Relaxed structures from a DFT study of an adlayer of EtCp on Si-terminated IrSi(011) (axes b < a < c)

They can include metastable forms and reference structures, such as a clean host or a free molecule. Learned potentials proposed many of the starting structures, and made any amorphous part.

A slab (C56H72Ir48Si48), relaxed in rev-vdW-DF2 with the first 48 atoms held:
224
Lattice="13.176 0 0 -5.5698 11.9409 0 0 0 27.5" pbc="T T F"
Si 6.923 2.416 6
Si -0.296 2.818 6
Si 2.237 5.401 6
Si 8.194 5.803 6
Si -2.449 8.386 6
Si 3.507 8.788 6
Si 6.04 11.371 6
Si -1.179 11.774 6
Ir 0.398 0.6 6.788
Ir 4.62 2.107 6.788
Ir 8.888 3.585 6.788
Ir -0.066 5.092 6.788
Ir 4.201 6.571 6.788
Ir 8.423 8.078 6.788
Ir -0.485 9.556 6.788
Ir 3.737 11.063 6.788
Ir 6.696 0.194 7.05
Ir 10.963 1.672 7.05
Ir 2.009 3.179 7.05
Ir 6.277 4.657 7.05
Ir -2.677 6.164 7.05
Ir 1.59 7.643 7.05
Ir 5.812 9.15 7.05
Ir -3.096 10.628 7.05
Si 2.703 0.961 7.837
Si 8.66 1.364 7.837
Si 11.193 3.947 7.837
Si 3.973 4.349 7.837
Si 6.506 6.932 7.837
Si -0.713 7.334 7.837
Si 1.82 9.917 7.837
Si 7.777 10.319 7.837
Si 12.434 0.724 8.916
Si 5.215 1.126 8.916
Si 7.747 3.709 8.916
Si 0.528 4.111 8.916
Si 3.061 6.694 8.916
Si 9.018 7.096 8.916
Si -1.625 9.68 8.916
Si 4.331 10.082 8.916
Ir 10.131 0.415 9.704
Ir 1.222 1.894 9.704
Ir 5.444 3.401 9.704
Ir 9.712 4.879 9.704
Ir 0.758 6.386 9.704
Ir 5.025 7.864 9.704
Ir -3.929 9.371 9.704
Ir 0.339 10.849 9.704
Ir 7.512 1.508 9.885
Ir -1.366 2.966 9.889
Ir 2.824 4.491 9.891
Ir 7.125 5.954 9.882
Ir -1.861 7.48 9.882
Ir 2.436 8.937 9.887
Ir 6.628 10.464 9.888
Ir -2.25 11.925 9.889
Si 3.48 2.287 10.723
Si 9.531 2.629 10.714
Si -1.185 5.265 10.703
Si 4.824 5.631 10.703
Si 7.289 8.258 10.708
Si 0.154 8.604 10.71
Si 2.619 11.233 10.713
Si -4.549 11.601 10.713
Si 0.144 2.058 11.946
Si 6.061 2.489 11.923
Si 8.634 5.051 11.924
Si 1.377 5.472 11.934
Si 3.937 8.041 11.944
Si -3.317 8.466 11.923
Si -0.746 11.019 11.921
Si 5.178 11.446 11.948
Ir 6.847 0.267 12.495
Ir 10.961 1.832 12.531
Ir 6.28 4.825 12.471
Ir -2.515 6.243 12.491
Ir 1.586 7.807 12.523
Ir 5.961 9.213 12.528
Ir -3.095 10.792 12.487
Ir 2.159 3.239 12.555
Ir 4.158 1.267 12.693
Ir 8.336 2.808 12.693
Ir -0.53 4.252 12.685
Ir 3.648 5.798 12.701
Ir 7.962 7.242 12.679
Ir -1.04 8.777 12.689
Ir 3.264 10.233 12.706
Ir 7.465 11.765 12.719
Si 9.062 0.608 13.632
Si 1.867 1.013 13.649
Si 4.386 3.605 13.59
Si 10.347 4.027 13.567
Si -0.301 6.564 13.618
Si 5.66 6.974 13.592
Si 8.168 9.557 13.611
Si 0.946 9.983 13.595
H 7.003 2.764 15.094
H 1.917 4.971 15.141
H -2.47 8.51 15.057
H 12.613 0.16 15.308
H 4.463 2.128 15.375
C 4.803 3.182 15.441
H 8.975 3.651 15.417
C 9.959 4.169 15.437
H -0.337 9.281 15.443
H 5.125 10.507 15.434
C 9.069 0.172 15.511
H -0.711 5.2 15.515
H 4.846 5.845 15.471
C -0.045 6.091 15.479
C 5.427 6.795 15.482
H 8.07 8.109 15.466
C 8.543 9.115 15.463
C 0.454 10.058 15.464
H 2.629 11.42 15.461
H -3.487 11.576 15.515
C 1.661 0.661 15.559
H -0.93 11.864 15.616
C -3.169 9.006 15.732
C 6.252 3.182 15.765
C 1.344 5.635 15.789
H 9.22 6.3 15.806
C 0.209 0.664 15.888
H 3.664 8.135 15.928
H 11.264 2.416 16.009
C 4.651 11.302 16.01
H 7.418 5.88 16.053
C -0.108 11.305 16.062
C 9.773 5.444 16.179
C 10.879 3.386 16.3
C 6.624 6.562 16.325
C 4.619 7.755 16.273
H 2.074 8.728 16.328
C 1.491 9.633 16.441
C 8.777 1.095 16.636
H 7.949 1.795 16.649
C 4.181 3.828 16.628
C -0.392 6.958 16.637
C 2.268 1.423 16.678
C 8.022 9.826 16.655
H 3.335 1.52 16.838
H 3.109 3.941 16.754
H -1.353 7.447 16.757
H 6.966 10.021 16.817
C -2.9 9.571 16.943
C 0.02 1.395 17.019
C 6.434 3.725 16.998
C 1.708 6.135 17.002
C 0.482 11.524 17.275
C 4.921 11.679 17.288
C 11.108 4.084 17.445
C 10.372 5.342 17.402
H -1.915 9.655 17.407
H 12.25 1.553 17.53
C 1.287 1.871 17.522
H 7.393 3.849 17.506
H 2.668 5.981 17.494
C 6.479 7.236 17.495
C 5.205 7.949 17.493
C -4.137 10.05 17.542
C 1.484 10.49 17.491
C 5.142 4.107 17.559
C 0.617 6.93 17.553
C 9.589 0.809 17.691
H 5.693 11.258 17.932
H 4.996 1.323 17.958
H 9.771 7.222 18.211
C 5.724 0.589 18.332
H -1.429 3.777 18.274
H 7.192 7.237 18.32
H 4.098 9.547 18.375
H 2.122 10.433 18.373
H 1.534 3.766 18.461
H 6.633 1.162 18.584
C 10.233 6.284 18.557
C 4.578 8.607 18.691
C 1.389 2.712 18.763
C 4.934 4.676 18.933
H 5.242 5.734 18.932
C 0.634 7.53 18.925
C -4.227 10.653 18.908
C 9.578 1.458 19.042
H 8.852 2.288 19.039
H -1.948 6.545 18.952
H 3.756 7.956 19.046
H 1.479 8.235 19.011
H -3.55 11.521 18.953
H -0.278 8.133 19.076
H 7.934 11.052 19.071
H 10.565 1.922 19.231
H 3.461 2.255 19.239
H 3.857 4.669 19.166
H 0.414 2.691 19.28
H 8.375 5.453 19.343
H -1.32 11.317 19.393
H 6.353 9.533 19.566
C -0.377 11.845 19.601
C 2.487 2.302 19.743
C 9.395 5.676 19.69
H 6.795 3.977 19.848
H 1.705 5.909 19.93
C 5.528 8.866 19.858
H -2.833 9.284 19.891
C 5.712 3.949 20.038
H -0.061 5.745 19.992
C 0.764 6.473 20.032
H 8.64 8.806 20.04
C -3.855 9.67 20.027
H 0.342 11.103 19.981
H 8.268 0.048 20.082
H 5.417 2.894 20.117
H 9.837 4.733 20.052
C 9.269 0.49 20.192
H 2.284 1.312 20.177
H 5.976 7.931 20.231
H 4.429 11.608 20.223
H 5.005 0.631 20.405
H 9.324 6.366 20.545
H 2.569 3.022 20.571
H 4.996 9.334 20.7
H 5.534 4.426 21.014
H 0.761 6.942 21.028
H -3.903 10.158 21.012
H 9.305 1.008 21.162

A slab (C56H72Ir48Si48), relaxed in rev-vdW-DF2 with the first 48 atoms held:
224
Lattice="13.176 0 0 -5.5698 11.9409 0 0 0 27.5" pbc="T T F"
Si 6.923 2.416 6
Si -0.296 2.818 6
Si 2.237 5.401 6
Si 8.194 5.803 6
Si -2.449 8.386 6
Si 3.507 8.788 6
Si 6.04 11.371 6
Si -1.179 11.774 6
Ir 0.398 0.6 6.788
Ir 4.62 2.107 6.788
Ir 8.888 3.585 6.788
Ir -0.066 5.092 6.788
Ir 4.201 6.571 6.788
Ir 8.423 8.078 6.788
Ir -0.485 9.556 6.788
Ir 3.737 11.063 6.788
Ir 6.696 0.194 7.05
Ir 10.963 1.672 7.05
Ir 2.009 3.179 7.05
Ir 6.277 4.657 7.05
Ir -2.677 6.164 7.05
Ir 1.59 7.643 7.05
Ir 5.812 9.15 7.05
Ir -3.096 10.628 7.05
Si 2.703 0.961 7.837
Si 8.66 1.364 7.837
Si 11.193 3.947 7.837
Si 3.973 4.349 7.837
Si 6.506 6.932 7.837
Si -0.713 7.334 7.837
Si 1.82 9.917 7.837
Si 7.777 10.319 7.837
Si 12.434 0.724 8.916
Si 5.215 1.126 8.916
Si 7.747 3.709 8.916
Si 0.528 4.111 8.916
Si 3.061 6.694 8.916
Si 9.018 7.096 8.916
Si -1.625 9.68 8.916
Si 4.331 10.082 8.916
Ir 10.131 0.415 9.704
Ir 1.222 1.894 9.704
Ir 5.444 3.401 9.704
Ir 9.712 4.879 9.704
Ir 0.758 6.386 9.704
Ir 5.025 7.864 9.704
Ir -3.929 9.371 9.704
Ir 0.339 10.849 9.704
Ir 7.511 1.51 9.883
Ir -1.365 2.967 9.888
Ir 2.825 4.493 9.893
Ir 7.125 5.958 9.892
Ir -1.861 7.481 9.883
Ir 2.438 8.937 9.888
Ir 6.629 10.463 9.893
Ir -2.248 11.928 9.892
Si 3.478 2.29 10.726
Si 9.534 2.629 10.711
Si -1.182 5.264 10.705
Si 4.826 5.63 10.716
Si 7.281 8.261 10.726
Si 0.161 8.6 10.712
Si 2.622 11.235 10.705
Si -4.547 11.601 10.716
Si 0.146 2.067 11.942
Si 6.059 2.5 11.919
Si 8.628 5.051 11.92
Si 1.387 5.474 11.944
Si 3.95 8.037 11.942
Si -3.314 8.471 11.919
Si -0.744 11.022 11.92
Si 5.19 11.444 11.944
Ir 6.851 0.27 12.485
Ir 10.962 1.833 12.529
Ir 6.284 4.83 12.496
Ir -2.522 6.241 12.484
Ir 1.589 7.803 12.529
Ir -3.089 10.801 12.496
Ir 2.164 3.249 12.561
Ir 5.968 9.219 12.561
Ir 4.163 1.273 12.696
Ir 8.334 2.803 12.684
Ir -0.536 4.258 12.691
Ir 3.671 5.802 12.722
Ir 7.966 7.244 12.696
Ir -1.039 8.773 12.684
Ir 3.268 10.229 12.691
Ir 7.474 11.773 12.722
Si 9.082 0.591 13.625
Si 1.868 1.037 13.644
Si 4.388 3.593 13.615
Si 10.329 4.021 13.572
Si -0.292 6.562 13.625
Si 5.671 7.007 13.643
Si 8.191 9.564 13.615
Si 0.956 9.99 13.573
H 6.999 2.615 14.997
H -2.372 8.589 14.999
H 12.598 0.112 15.21
H 3.227 6.072 15.208
H 4.446 2.111 15.436
H 9.023 3.378 15.395
C 9.85 4.115 15.435
H 1.112 4.294 15.395
H 8.251 8.083 15.437
H -0.345 9.344 15.398
C 0.48 10.083 15.436
H 4.921 10.268 15.396
C 9.072 0.128 15.502
C 1.614 0.731 15.547
C 4.839 3.146 15.462
H -1.259 5.533 15.451
H 5.889 5.692 15.535
C -0.303 6.098 15.502
C 5.417 6.7 15.545
C 8.643 9.118 15.462
H 2.549 11.5 15.452
H -3.487 11.663 15.536
C 6.311 3.107 15.685
H 8.541 5.968 15.669
C -3.062 9.081 15.687
H -0.833 11.934 15.67
C 0.153 0.633 15.832
C 3.956 6.596 15.83
C 0.744 5.14 15.979
C 4.552 11.113 15.979
C 9.346 5.359 16.081
C -0.027 11.327 16.082
H 11.49 2.738 16.176
H 2.124 8.711 16.176
C 10.877 3.609 16.38
C 1.509 9.581 16.381
C 8.913 1.067 16.641
C -0.459 7.037 16.641
C 2.142 1.477 16.726
H 8.168 1.851 16.681
C 4.325 3.848 16.667
C 5.941 7.449 16.724
H -1.203 7.824 16.681
C 8.127 9.819 16.667
H 3.271 4.038 16.837
H 7.073 10.009 16.835
H 3.197 1.627 16.933
C 6.594 3.697 16.88
H 6.995 7.604 16.931
C -2.781 9.669 16.882
C -0.113 1.269 17
C 3.687 7.234 16.995
H 7.584 3.831 17.317
C 1.081 5.472 17.252
C 9.945 5.503 17.302
H -1.791 9.803 17.321
C 4.888 11.446 17.252
C 0.573 11.473 17.302
H 12.094 1.335 17.484
C 5.361 4.131 17.515
C 10.906 4.418 17.471
H 2.718 7.297 17.479
C -4.015 10.101 17.517
C 1.537 10.389 17.471
C 1.114 1.766 17.581
C 4.912 7.737 17.577
C 9.705 0.68 17.678
C 0.331 6.648 17.678
H 1.798 4.947 17.883
H 5.606 10.923 17.883
H 5.116 1.275 18.008
H 8.918 7.246 18.008
H -1.61 4.304 18.332
H 2.197 10.277 18.332
C 5.862 0.548 18.364
C 9.666 6.52 18.363
H 6.782 1.126 18.563
H -2.591 7.099 18.559
H 0.583 3.334 18.912
C 5.319 4.752 18.879
H 5.951 5.654 18.868
C 4.91 8.339 18.95
H 4.379 9.308 18.904
C -4.06 10.721 18.881
H -3.427 11.623 18.873
C 9.788 1.319 19.032
C 1.115 2.366 18.955
H 3.135 3.165 18.965
C 0.416 7.288 19.032
H 6.931 9.136 18.963
H 9.076 2.161 19.075
H 4.296 5.099 19.102
H -0.298 8.128 19.076
H -5.083 11.068 19.103
H 10.789 1.773 19.17
H 1.416 7.745 19.167
H 8.245 5.337 19.526
H -1.132 11.306 19.523
H 0.484 1.725 19.601
C 2.483 2.548 19.595
H 4.277 7.7 19.596
C 6.277 8.521 19.592
H 2.987 1.58 19.736
C 9.197 5.868 19.671
H 6.78 7.553 19.736
C -0.179 11.835 19.67
H 6.838 3.46 19.779
H -2.543 9.428 19.784
C 5.818 3.818 19.991
H 9.931 5.133 20.035
C -3.563 9.786 19.993
H 0.553 11.098 20.034
H 5.174 2.936 20.096
H -0.844 5.873 20.124
H 8.968 8.903 20.095
H 2.952 11.849 20.122
C 9.528 0.347 20.19
H 0.891 5.491 20.188
C 0.161 6.316 20.191
H 4.686 11.461 20.188
H 5.248 0.642 20.464
H 9.055 6.617 20.464
H 2.402 3.032 20.58
H 6.194 9.006 20.577
H 5.842 4.344 20.958
H -3.543 10.31 20.961
H 9.609 0.86 21.16
H 0.242 6.829 21.16
